Relaxed surfaces of CsAgTe (Pmma)

Miller indices refer to the conventional cell with roughly a = 6.0 Å, b = 5.3 Å, c = 7.8 Å. A slab's termination, or an adsorbate's site, needn't be the most stable one. Unless it was free, the lattice is the bulk crystal's, which may come from another functional.

A (001) slab (4 Ag, 4 Cs and 4 Te atoms), relaxed in r2SCAN:
12
Lattice="5.3415 0 0 0 5.9448 0 0 0 29.0898" pbc="T T F"
Cs 0 4.459 8.21
Te 2.671 1.486 8.427
Ag 2.671 0.006 10.631
Ag 2.671 2.967 10.631
Te 2.671 4.459 12.827
Cs 0 1.486 13.064
Cs 0 4.459 16.026
Te 2.671 1.486 16.263
Ag 2.671 2.978 18.459
Ag 2.671 5.939 18.459
Te 2.671 4.459 20.663
Cs 0 1.486 20.88

A (210) slab (10 Ag, 10 Cs and 10 Te atoms), relaxed in r2SCAN:
30
Lattice="7.8382 0 0 0 12.2256 0 0 0 29.3666" pbc="T T F"
Te 6.162 0.619 8.391
Cs 2.493 2.041 9.221
Cs 5.482 8.997 9.385
Ag 6.294 2.988 9.533
Ag 0.183 11.625 9.783
Te 5.999 5.326 10.714
Te 2.299 10.505 10.903
Ag 7.817 3.846 11.957
Cs 2.319 6.762 12.039
Ag 0.043 9.935 12.181
Cs 5.337 0.753 12.31
Te 2.124 2.905 13.202
Te 5.636 9.261 13.439
Cs 5.405 5.447 14.596
Ag 0 2.334 14.683
Ag 0 8.447 14.683
Cs 2.434 11.446 14.771
Te 2.202 7.632 15.928
Te 5.714 1.763 16.165
Cs 2.501 3.914 17.056
Ag 7.796 6.958 17.185
Cs 5.519 10.131 17.327
Ag 0.021 0.822 17.41
Te 5.54 6.388 18.464
Te 1.839 11.567 18.653
Ag 7.655 5.268 19.583
Ag 1.544 1.679 19.834
Cs 2.356 7.896 19.981
Cs 5.345 2.627 20.146
Te 1.676 4.048 20.975

A (011) slab (8 Ag, 8 Cs and 8 Te atoms), relaxed in r2SCAN:
24
Lattice="5.9448 0 0 0 9.4852 0 0 0 32.1001" pbc="T T F"
Te 1.486 9.027 8.385
Cs 1.486 5.088 8.657
Ag 2.994 1.506 9.306
Ag 5.924 1.506 9.306
Te 4.459 3.437 10.442
Cs 4.459 7.657 10.542
Te 1.486 6.073 12.73
Cs 1.486 1.934 12.808
Ag 0.009 7.917 13.949
Ag 2.963 7.917 13.949
Cs 4.459 4.333 14.648
Te 4.459 0.337 15.032
Te 1.486 3.133 17.068
Cs 1.486 8.621 17.452
Ag 2.982 5.037 18.151
Ag 5.935 5.037 18.151
Cs 4.459 1.535 19.292
Te 4.459 6.881 19.37
Cs 1.486 5.298 21.558
Te 1.486 0.033 21.658
Ag 0.021 1.963 22.794
Ag 2.951 1.963 22.794
Cs 4.459 7.867 23.443
Te 4.459 3.928 23.715

A (010) slab (6 Ag, 6 Cs and 6 Te atoms), relaxed in r2SCAN:
18
Lattice="5.9448 0 0 0 7.8382 0 0 0 32.4045" pbc="T T F"
Cs 1.486 3.114 8.626
Ag 3.003 0.178 10.793
Ag 5.915 0.178 10.793
Te 4.459 2.403 10.762
Te 1.486 5.875 10.993
Cs 1.486 2.469 13.549
Cs 4.459 5.489 13.506
Ag 0 0 16.202
Ag 2.972 0 16.202
Te 4.459 2.201 16.158
Te 1.486 5.637 16.246
Cs 1.486 2.35 18.899
Cs 4.459 5.37 18.855
Te 4.459 1.963 21.411
Te 1.486 5.436 21.642
Ag 0.03 7.66 21.611
Ag 2.942 7.66 21.611
Cs 4.459 4.724 23.778
